Relaxed structures from a DFT study of Ru(C6H6)(chd) adsorbed on Ru(0001) precovered with 3.8 NH per nm²

They can include metastable forms and reference structures, such as a clean host or a free molecule. Learned potentials proposed many of the starting structures, and made any amorphous part.

A slab (C12H20N6Ru101), relaxed in rev-vdW-DF2 with the first 50 atoms held:
139
Lattice="13.5531 0 0 -6.7765 11.7373 0 0 0 27.5" pbc="T T F"
Ru 0 1.565 6
Ru 2.711 1.565 6
Ru 5.421 1.565 6
Ru 8.132 1.565 6
Ru 10.842 1.565 6
Ru -1.355 3.912 6
Ru 1.355 3.912 6
Ru 4.066 3.912 6
Ru 6.777 3.912 6
Ru 9.487 3.912 6
Ru -2.711 6.26 6
Ru 0 6.26 6
Ru 2.711 6.26 6
Ru 5.421 6.26 6
Ru 8.132 6.26 6
Ru -4.066 8.607 6
Ru -1.355 8.607 6
Ru 1.355 8.607 6
Ru 4.066 8.607 6
Ru 6.776 8.607 6
Ru -5.421 10.955 6
Ru -2.711 10.955 6
Ru 0 10.955 6
Ru 2.711 10.955 6
Ru 5.421 10.955 6
Ru 1.355 0.782 8.138
Ru 4.066 0.782 8.138
Ru 6.777 0.782 8.138
Ru 9.487 0.782 8.138
Ru 12.198 0.782 8.138
Ru 0 3.13 8.138
Ru 2.711 3.13 8.138
Ru 5.421 3.13 8.138
Ru 8.132 3.13 8.138
Ru 10.843 3.13 8.138
Ru -1.355 5.477 8.138
Ru 1.355 5.477 8.138
Ru 4.066 5.477 8.138
Ru 6.777 5.477 8.138
Ru 9.487 5.477 8.138
Ru -2.711 7.825 8.138
Ru 0 7.825 8.138
Ru 2.711 7.825 8.138
Ru 5.421 7.825 8.138
Ru 8.132 7.825 8.138
Ru -4.066 10.172 8.138
Ru -1.355 10.172 8.138
Ru 1.355 10.172 8.138
Ru 4.066 10.172 8.138
Ru 6.777 10.172 8.138
Ru 8.133 1.563 10.245
Ru -0.001 6.248 10.239
Ru -2.713 10.957 10.223
Ru 5.422 1.541 10.289
Ru -0.005 1.566 10.261
Ru 2.712 1.553 10.298
Ru 10.835 1.552 10.277
Ru -1.345 3.94 10.298
Ru 1.354 3.91 10.278
Ru 4.06 3.918 10.275
Ru 6.79 3.92 10.294
Ru 9.482 3.91 10.294
Ru 8.134 6.245 10.286
Ru -2.701 6.252 10.257
Ru 2.715 6.257 10.293
Ru 5.428 6.267 10.256
Ru -4.054 8.623 10.28
Ru -1.357 8.608 10.296
Ru 1.352 8.596 10.264
Ru 4.081 8.607 10.255
Ru 6.755 8.601 10.293
Ru -5.404 10.955 10.288
Ru -0.016 10.96 10.279
Ru 2.724 10.963 10.276
Ru 5.418 10.95 10.268
Ru 5.377 3.087 12.326
Ru 10.86 3.141 12.321
Ru 2.764 3.153 12.334
Ru 8.127 7.88 12.325
Ru 1.303 10.143 12.318
Ru 6.827 10.136 12.33
Ru 9.531 0.738 12.394
Ru 1.349 0.781 12.377
Ru 4.094 0.846 12.41
Ru 6.782 0.779 12.387
Ru 12.176 0.768 12.352
Ru -0.011 3.128 12.406
Ru 8.134 3.206 12.419
Ru 4.003 5.406 12.415
Ru 6.85 5.43 12.419
Ru 9.416 5.438 12.414
Ru 1.42 5.473 12.392
Ru -2.744 7.841 12.383
Ru 2.691 7.847 12.376
Ru 0.04 7.912 12.406
Ru -4.115 10.103 12.413
Ru -1.28 10.128 12.409
Ru 4.041 10.235 12.397
Ru -1.354 5.48 12.467
Ru 5.446 7.843 12.482
N 8.163 1.579 13.611
N 5.436 6.16 13.616
N -2.802 6.272 13.644
N 0.09 6.311 13.63
N 4.01 8.683 13.647
N -2.698 10.938 13.581
C -1.075 2.457 14.535
C 0.015 0.208 14.562
C 12.347 1 14.577
H 8.143 1.583 14.636
C 0.231 3.103 14.648
H 5.415 6.117 14.641
H -2.63 10.895 14.605
C 1.327 0.837 14.656
H 11.581 3.06 14.729
H -2.823 6.323 14.668
H 0.092 6.419 14.652
H 3.955 8.665 14.672
H 6.721 10.865 14.734
H 11.391 0.538 14.83
H 2.176 0.215 14.934
C 1.393 2.267 14.897
H 0.277 4.152 14.936
H 2.367 2.738 15.066
Ru 0.02 1.595 16.4
H -1.572 3.448 17.817
H -6.1 10.977 17.808
C 0.18 0.195 18.013
C -1.052 2.503 18.016
C 1.039 1.326 18.239
C 0.366 2.588 18.24
H 5.003 11.071 18.217
H 2.129 1.262 18.278
H 10.691 1.372 18.252
H 0.921 3.529 18.283
C 12.397 0.09 18.726
C 11.676 1.453 18.74
H 11.478 1.784 19.776
H 5.776 11.453 19.756

A slab (C12H20N6Ru101), relaxed in rev-vdW-DF2 with the first 50 atoms held:
139
Lattice="13.5531 0 0 -6.7765 11.7373 0 0 0 27.5" pbc="T T F"
Ru 0 1.565 6
Ru 2.711 1.565 6
Ru 5.421 1.565 6
Ru 8.132 1.565 6
Ru 10.842 1.565 6
Ru -1.355 3.912 6
Ru 1.355 3.912 6
Ru 4.066 3.912 6
Ru 6.777 3.912 6
Ru 9.487 3.912 6
Ru -2.711 6.26 6
Ru 0 6.26 6
Ru 2.711 6.26 6
Ru 5.421 6.26 6
Ru 8.132 6.26 6
Ru -4.066 8.607 6
Ru -1.355 8.607 6
Ru 1.355 8.607 6
Ru 4.066 8.607 6
Ru 6.776 8.607 6
Ru -5.421 10.955 6
Ru -2.711 10.955 6
Ru 0 10.955 6
Ru 2.711 10.955 6
Ru 5.421 10.955 6
Ru 1.355 0.782 8.138
Ru 4.066 0.782 8.138
Ru 6.777 0.782 8.138
Ru 9.487 0.782 8.138
Ru 12.198 0.782 8.138
Ru 0 3.13 8.138
Ru 2.711 3.13 8.138
Ru 5.421 3.13 8.138
Ru 8.132 3.13 8.138
Ru 10.843 3.13 8.138
Ru -1.355 5.477 8.138
Ru 1.355 5.477 8.138
Ru 4.066 5.477 8.138
Ru 6.777 5.477 8.138
Ru 9.487 5.477 8.138
Ru -2.711 7.825 8.138
Ru 0 7.825 8.138
Ru 2.711 7.825 8.138
Ru 5.421 7.825 8.138
Ru 8.132 7.825 8.138
Ru -4.066 10.172 8.138
Ru -1.355 10.172 8.138
Ru 1.355 10.172 8.138
Ru 4.066 10.172 8.138
Ru 6.777 10.172 8.138
Ru 8.134 1.563 10.245
Ru -0.001 6.247 10.24
Ru -2.713 10.957 10.223
Ru 5.422 1.541 10.288
Ru -0.006 1.566 10.261
Ru 2.713 1.553 10.298
Ru 10.836 1.551 10.277
Ru -1.345 3.94 10.298
Ru 1.353 3.91 10.278
Ru 4.06 3.918 10.275
Ru 6.79 3.92 10.294
Ru 9.482 3.91 10.294
Ru 8.134 6.245 10.286
Ru -2.701 6.252 10.257
Ru 2.715 6.256 10.293
Ru 5.428 6.267 10.256
Ru -4.054 8.623 10.28
Ru -1.358 8.608 10.296
Ru 1.352 8.596 10.264
Ru 4.081 8.607 10.255
Ru 6.755 8.601 10.292
Ru 5.417 10.95 10.267
Ru -5.405 10.955 10.288
Ru -0.016 10.96 10.279
Ru 2.724 10.963 10.276
Ru 5.377 3.087 12.326
Ru 10.861 3.141 12.321
Ru 2.764 3.153 12.334
Ru 8.126 7.88 12.325
Ru 1.303 10.143 12.318
Ru 6.826 10.135 12.33
Ru 9.531 0.738 12.394
Ru 1.35 0.782 12.374
Ru 4.094 0.846 12.41
Ru 6.782 0.779 12.387
Ru 12.176 0.767 12.353
Ru -0.012 3.127 12.409
Ru 8.134 3.206 12.419
Ru 4.003 5.406 12.415
Ru 6.85 5.43 12.419
Ru 9.416 5.438 12.415
Ru 1.42 5.473 12.392
Ru -2.744 7.841 12.383
Ru 2.691 7.847 12.376
Ru 0.039 7.912 12.406
Ru -4.116 10.103 12.412
Ru -1.28 10.128 12.409
Ru 4.04 10.235 12.397
Ru -1.354 5.479 12.467
Ru 5.446 7.842 12.482
N 8.163 1.579 13.611
N 5.435 6.159 13.616
N -2.802 6.272 13.644
N 0.09 6.31 13.631
N 4.01 8.683 13.647
N -2.699 10.938 13.582
C -1.065 2.476 14.546
C -0.023 0.204 14.553
C 12.327 1.022 14.577
H 8.143 1.583 14.636
C 0.255 3.095 14.648
H 5.414 6.117 14.641
H -2.631 10.897 14.605
C 1.302 0.807 14.653
H 11.605 3.096 14.742
H -2.823 6.323 14.668
H 0.091 6.418 14.653
H 3.953 8.664 14.672
H 6.663 10.862 14.725
H 11.362 0.58 14.832
H 2.138 0.166 14.929
C 1.399 2.235 14.894
H 0.325 4.142 14.94
H 2.383 2.684 15.063
Ru 0.019 1.576 16.399
H -1.603 3.388 17.841
H -6.061 10.956 17.776
C 0.204 0.163 17.995
C -1.068 2.45 18.028
C 1.044 1.306 18.233
H 10.698 1.28 18.239
H 5.045 10.997 18.2
H 2.135 1.26 18.271
C 0.349 2.555 18.251
H 0.887 3.505 18.305
C 12.425 0.026 18.712
C 11.677 1.375 18.734
H 5.815 11.387 19.738
H 11.465 1.69 19.773

A slab (C12H20N6Ru101), relaxed in rev-vdW-DF2 with the first 50 atoms held:
139
Lattice="13.5531 0 0 -6.7765 11.7373 0 0 0 27.5" pbc="T T F"
Ru 0 1.565 6
Ru 2.711 1.565 6
Ru 5.421 1.565 6
Ru 8.132 1.565 6
Ru 10.842 1.565 6
Ru -1.355 3.912 6
Ru 1.355 3.912 6
Ru 4.066 3.912 6
Ru 6.777 3.912 6
Ru 9.487 3.912 6
Ru -2.711 6.26 6
Ru 0 6.26 6
Ru 2.711 6.26 6
Ru 5.421 6.26 6
Ru 8.132 6.26 6
Ru -4.066 8.607 6
Ru -1.355 8.607 6
Ru 1.355 8.607 6
Ru 4.066 8.607 6
Ru 6.776 8.607 6
Ru -5.421 10.955 6
Ru -2.711 10.955 6
Ru 0 10.955 6
Ru 2.711 10.955 6
Ru 5.421 10.955 6
Ru 1.355 0.782 8.138
Ru 4.066 0.782 8.138
Ru 6.777 0.782 8.138
Ru 9.487 0.782 8.138
Ru 12.198 0.782 8.138
Ru 0 3.13 8.138
Ru 2.711 3.13 8.138
Ru 5.421 3.13 8.138
Ru 8.132 3.13 8.138
Ru 10.843 3.13 8.138
Ru -1.355 5.477 8.138
Ru 1.355 5.477 8.138
Ru 4.066 5.477 8.138
Ru 6.777 5.477 8.138
Ru 9.487 5.477 8.138
Ru -2.711 7.825 8.138
Ru 0 7.825 8.138
Ru 2.711 7.825 8.138
Ru 5.421 7.825 8.138
Ru 8.132 7.825 8.138
Ru -4.066 10.172 8.138
Ru -1.355 10.172 8.138
Ru 1.355 10.172 8.138
Ru 4.066 10.172 8.138
Ru 6.777 10.172 8.138
Ru 4.069 3.906 10.232
Ru 1.346 8.617 10.249
Ru -2.71 10.957 10.24
Ru -0.009 1.558 10.25
Ru 2.723 1.574 10.286
Ru 5.414 1.573 10.284
Ru 8.144 1.556 10.256
Ru 10.846 1.562 10.287
Ru -1.36 3.918 10.277
Ru 1.371 3.908 10.295
Ru 6.765 3.904 10.295
Ru 9.496 3.919 10.28
Ru -2.711 6.244 10.261
Ru -0.001 6.261 10.258
Ru 2.715 6.254 10.302
Ru 5.42 6.255 10.303
Ru 8.136 6.264 10.257
Ru -4.085 8.604 10.293
Ru -1.334 8.607 10.296
Ru 4.069 8.6 10.294
Ru 6.789 8.616 10.252
Ru -5.424 10.948 10.256
Ru 0.002 10.947 10.258
Ru 2.694 10.955 10.277
Ru 5.44 10.959 10.277
Ru 1.339 0.794 12.314
Ru 6.797 0.795 12.316
Ru 0.058 3.094 12.309
Ru 8.081 3.095 12.312
Ru -2.71 7.82 12.311
Ru 4.068 10.186 12.298
Ru 4.066 0.767 12.385
Ru 9.469 0.762 12.412
Ru 12.216 0.772 12.431
Ru 2.65 3.085 12.419
Ru 5.49 3.083 12.417
Ru 10.846 3.145 12.403
Ru 1.346 5.448 12.388
Ru 6.787 5.448 12.387
Ru -1.419 5.461 12.395
Ru 9.556 5.465 12.396
Ru 4.067 5.557 12.424
Ru 2.802 7.794 12.424
Ru 5.335 7.793 12.425
Ru -4.069 10.166 12.382
Ru -1.35 10.165 12.383
Ru 1.322 10.206 12.385
Ru 6.812 10.21 12.388
Ru -0.02 7.846 12.483
Ru 8.157 7.848 12.481
N 4.07 3.907 13.582
N -0.047 6.185 13.649
N 8.18 6.187 13.647
N 1.439 8.662 13.64
N 6.696 8.662 13.638
N -2.709 10.932 13.65
C 10.109 0.284 14.626
C 11.58 0.306 14.585
C 9.34 1.524 14.614
C 12.277 1.589 14.585
C 11.499 2.837 14.641
H 4.069 3.91 14.607
C 10.045 2.803 14.653
H -0.022 6.19 14.675
H 8.149 6.195 14.673
H 1.447 8.631 14.666
H 6.683 8.634 14.664
H -2.713 10.918 14.675
H 8.283 1.5 14.883
H -0.228 1.627 14.885
H 9.489 3.709 14.893
H -1.54 3.759 14.911
H 2.833 11.09 14.893
H 5.34 11.144 14.887
Ru 10.82 1.543 16.363
H -0.975 3.239 17.782
H 3.236 10.965 17.772
C 10.584 0.141 17.978
C 11.987 2.337 17.983
H 0.149 1.061 18.166
C 9.814 1.33 18.222
C 10.585 2.534 18.226
H 5.68 10.85 18.18
H 8.723 1.349 18.283
H 10.111 3.517 18.291
C 12.742 1.22 18.683
C 5.133 11.661 18.686
H -0.555 1.529 19.714
H 4.953 11.31 19.72

A slab (C12H20N6Ru101), relaxed in rev-vdW-DF2 with the first 50 atoms held:
139
Lattice="13.5531 0 0 -6.7765 11.7373 0 0 0 27.5" pbc="T T F"
Ru 0 1.565 6
Ru 2.711 1.565 6
Ru 5.421 1.565 6
Ru 8.132 1.565 6
Ru 10.842 1.565 6
Ru -1.355 3.912 6
Ru 1.355 3.912 6
Ru 4.066 3.912 6
Ru 6.777 3.912 6
Ru 9.487 3.912 6
Ru -2.711 6.26 6
Ru 0 6.26 6
Ru 2.711 6.26 6
Ru 5.421 6.26 6
Ru 8.132 6.26 6
Ru -4.066 8.607 6
Ru -1.355 8.607 6
Ru 1.355 8.607 6
Ru 4.066 8.607 6
Ru 6.776 8.607 6
Ru -5.421 10.955 6
Ru -2.711 10.955 6
Ru 0 10.955 6
Ru 2.711 10.955 6
Ru 5.421 10.955 6
Ru 1.355 0.782 8.138
Ru 4.066 0.782 8.138
Ru 6.777 0.782 8.138
Ru 9.487 0.782 8.138
Ru 12.198 0.782 8.138
Ru 0 3.13 8.138
Ru 2.711 3.13 8.138
Ru 5.421 3.13 8.138
Ru 8.132 3.13 8.138
Ru 10.843 3.13 8.138
Ru -1.355 5.477 8.138
Ru 1.355 5.477 8.138
Ru 4.066 5.477 8.138
Ru 6.777 5.477 8.138
Ru 9.487 5.477 8.138
Ru -2.711 7.825 8.138
Ru 0 7.825 8.138
Ru 2.711 7.825 8.138
Ru 5.421 7.825 8.138
Ru 8.132 7.825 8.138
Ru -4.066 10.172 8.138
Ru -1.355 10.172 8.138
Ru 1.355 10.172 8.138
Ru 4.066 10.172 8.138
Ru 6.777 10.172 8.138
Ru 4.07 3.912 10.236
Ru 0.001 6.255 10.243
Ru 8.136 6.261 10.25
Ru -5.426 10.956 10.237
Ru 0.009 10.951 10.231
Ru 8.133 1.544 10.287
Ru 0.006 1.558 10.266
Ru 2.702 1.578 10.292
Ru 5.439 1.568 10.3
Ru 10.841 1.576 10.26
Ru -1.356 3.924 10.278
Ru 1.372 3.917 10.3
Ru 6.769 3.9 10.29
Ru 9.505 3.915 10.288
Ru -2.705 6.249 10.266
Ru 2.718 6.242 10.283
Ru 5.418 6.251 10.298
Ru -4.088 8.609 10.29
Ru -1.34 8.617 10.282
Ru 1.345 8.617 10.282
Ru 4.074 8.61 10.268
Ru 6.785 8.618 10.256
Ru -2.707 10.941 10.288
Ru 2.696 10.949 10.287
Ru 5.435 10.948 10.299
Ru 4.064 0.783 12.314
Ru 12.192 0.788 12.342
Ru 0.055 3.099 12.327
Ru 8.089 3.093 12.326
Ru 2.762 7.846 12.333
Ru -2.723 7.884 12.323
Ru 4.016 10.143 12.326
Ru 9.508 0.775 12.398
Ru 1.378 0.852 12.395
Ru 6.759 0.855 12.41
Ru 2.637 3.096 12.42
Ru 5.505 3.087 12.419
Ru 10.858 3.169 12.395
Ru 6.796 5.445 12.381
Ru -1.415 5.472 12.391
Ru 1.352 5.483 12.39
Ru 4.062 5.55 12.418
Ru 9.546 5.467 12.383
Ru -0.002 7.828 12.385
Ru 5.334 7.795 12.413
Ru -3.981 10.145 12.411
Ru -1.434 10.111 12.411
Ru 1.385 10.106 12.405
Ru 8.147 7.789 12.473
Ru 6.779 10.178 12.45
N 4.07 3.901 13.578
N -0.038 6.251 13.633
N 6.691 8.579 13.65
N -0.035 10.945 13.58
N -5.33 11.024 13.628
N 8.187 6.148 13.671
C 10.654 0.231 14.54
C 11.959 0.89 14.568
C 11.984 2.346 14.564
H 4.06 3.915 14.603
H -0.105 10.898 14.604
C 9.418 0.999 14.658
H -0.61 2.851 14.735
C 10.758 3.128 14.669
H 8.168 6.153 14.697
H -0.043 6.279 14.658
H 6.694 8.535 14.676
H 3.836 10.889 14.728
H -5.252 10.989 14.651
H 12.855 0.324 14.825
H 8.503 0.48 14.938
C 9.511 2.425 14.907
H 10.832 4.182 14.941
H 8.593 2.999 15.078
Ru 10.804 1.6 16.404
H -1.028 3.316 17.845
H 3.199 11.019 17.784
C 10.54 0.196 18
C 11.939 2.409 18.033
H 0.102 1.138 18.23
C 9.766 1.385 18.239
H 5.643 10.92 18.212
H 8.675 1.401 18.278
C 10.531 2.593 18.257
H 10.048 3.571 18.309
C 12.687 1.289 18.733
C 5.085 11.724 18.718
H 4.896 11.364 19.747
H -0.628 1.592 19.77

A slab (C12H20N6Ru101), relaxed in rev-vdW-DF2 with the first 50 atoms held:
139
Lattice="13.5531 0 0 -6.7765 11.7373 0 0 0 27.5" pbc="T T F"
Ru 0 1.565 6
Ru 2.711 1.565 6
Ru 5.421 1.565 6
Ru 8.132 1.565 6
Ru 10.842 1.565 6
Ru -1.355 3.912 6
Ru 1.355 3.912 6
Ru 4.066 3.912 6
Ru 6.777 3.912 6
Ru 9.487 3.912 6
Ru -2.711 6.26 6
Ru 0 6.26 6
Ru 2.711 6.26 6
Ru 5.421 6.26 6
Ru 8.132 6.26 6
Ru -4.066 8.607 6
Ru -1.355 8.607 6
Ru 1.355 8.607 6
Ru 4.066 8.607 6
Ru 6.776 8.607 6
Ru -5.421 10.955 6
Ru -2.711 10.955 6
Ru 0 10.955 6
Ru 2.711 10.955 6
Ru 5.421 10.955 6
Ru 1.355 0.782 8.138
Ru 4.066 0.782 8.138
Ru 6.777 0.782 8.138
Ru 9.487 0.782 8.138
Ru 12.198 0.782 8.138
Ru 0 3.13 8.138
Ru 2.711 3.13 8.138
Ru 5.421 3.13 8.138
Ru 8.132 3.13 8.138
Ru 10.843 3.13 8.138
Ru -1.355 5.477 8.138
Ru 1.355 5.477 8.138
Ru 4.066 5.477 8.138
Ru 6.777 5.477 8.138
Ru 9.487 5.477 8.138
Ru -2.711 7.825 8.138
Ru 0 7.825 8.138
Ru 2.711 7.825 8.138
Ru 5.421 7.825 8.138
Ru 8.132 7.825 8.138
Ru -4.066 10.172 8.138
Ru -1.355 10.172 8.138
Ru 1.355 10.172 8.138
Ru 4.066 10.172 8.138
Ru 6.777 10.172 8.138
Ru 2.714 1.563 10.247
Ru 0 6.261 10.246
Ru -0.001 10.954 10.227
Ru 5.423 10.96 10.232
Ru 0 1.542 10.292
Ru 5.425 1.543 10.293
Ru 8.118 1.554 10.278
Ru 10.861 1.562 10.276
Ru -1.36 3.927 10.273
Ru 1.366 3.921 10.296
Ru 4.058 3.917 10.281
Ru 6.785 3.936 10.281
Ru 9.494 3.919 10.269
Ru -2.709 6.244 10.298
Ru 2.711 6.242 10.295
Ru 8.129 6.246 10.251
Ru 5.432 6.251 10.261
Ru -4.075 8.6 10.263
Ru -1.335 8.621 10.291
Ru 1.343 8.62 10.29
Ru 4.078 8.624 10.282
Ru 6.78 8.611 10.3
Ru 2.711 10.947 10.301
Ru -5.434 10.951 10.278
Ru -2.691 10.96 10.288
Ru 9.491 0.832 12.32
Ru -0.049 3.092 12.342
Ru 5.486 3.115 12.329
Ru 8.124 3.077 12.334
Ru 10.847 3.131 12.34
Ru -2.698 7.887 12.325
Ru 2.715 7.89 12.33
Ru -4.062 10.111 12.333
Ru 1.359 0.775 12.382
Ru 4.076 0.783 12.393
Ru 6.773 0.884 12.423
Ru 12.201 0.856 12.408
Ru 2.713 3.211 12.412
Ru -1.428 5.435 12.416
Ru 1.428 5.435 12.42
Ru 3.993 5.437 12.421
Ru 9.562 5.438 12.415
Ru 0.001 7.827 12.392
Ru 5.394 7.831 12.384
Ru 8.161 7.922 12.417
Ru -1.424 10.14 12.419
Ru 1.431 10.125 12.423
Ru 3.996 10.123 12.425
Ru 6.842 10.142 12.419
Ru 6.776 5.446 12.48
N 2.714 1.607 13.614
N 0 6.221 13.595
N 5.331 6.264 13.647
N 8.226 6.299 13.611
N 0.008 10.972 13.568
N 5.411 10.962 13.583
H 2.689 1.621 14.641
H -0.509 3.087 14.646
H 0.005 6.211 14.622
H 8.241 6.349 14.636
H -0.001 10.98 14.594
H 5.411 11.003 14.611
H 5.306 6.291 14.672
H 10.068 0.717 14.932
H 0.392 0.756 15.077
H 9.968 3.174 15.278
C -0.102 2.859 15.655
H 1.507 4.303 15.799
C 10.185 1.122 15.944
C 0.327 1.505 15.875
C 10.12 2.521 16.143
C 0.584 4.022 16.344
H -0.087 4.898 16.303
H 3.803 10.921 16.87
C 10.493 0.261 17.032
Ru 12.074 1.851 16.977
C 0.536 1.183 17.251
C 10.29 3.08 17.444
H 0.762 0.165 17.579
H 10.245 4.158 17.595
C 0.88 3.655 17.81
H 1.97 3.653 18.001
C 0.299 2.289 18.138
C 10.636 0.801 18.341
C 10.543 2.205 18.537
H 0.45 4.407 18.491
H 10.873 0.15 19.183
H 0.255 2.05 19.207
H 10.721 2.621 19.529
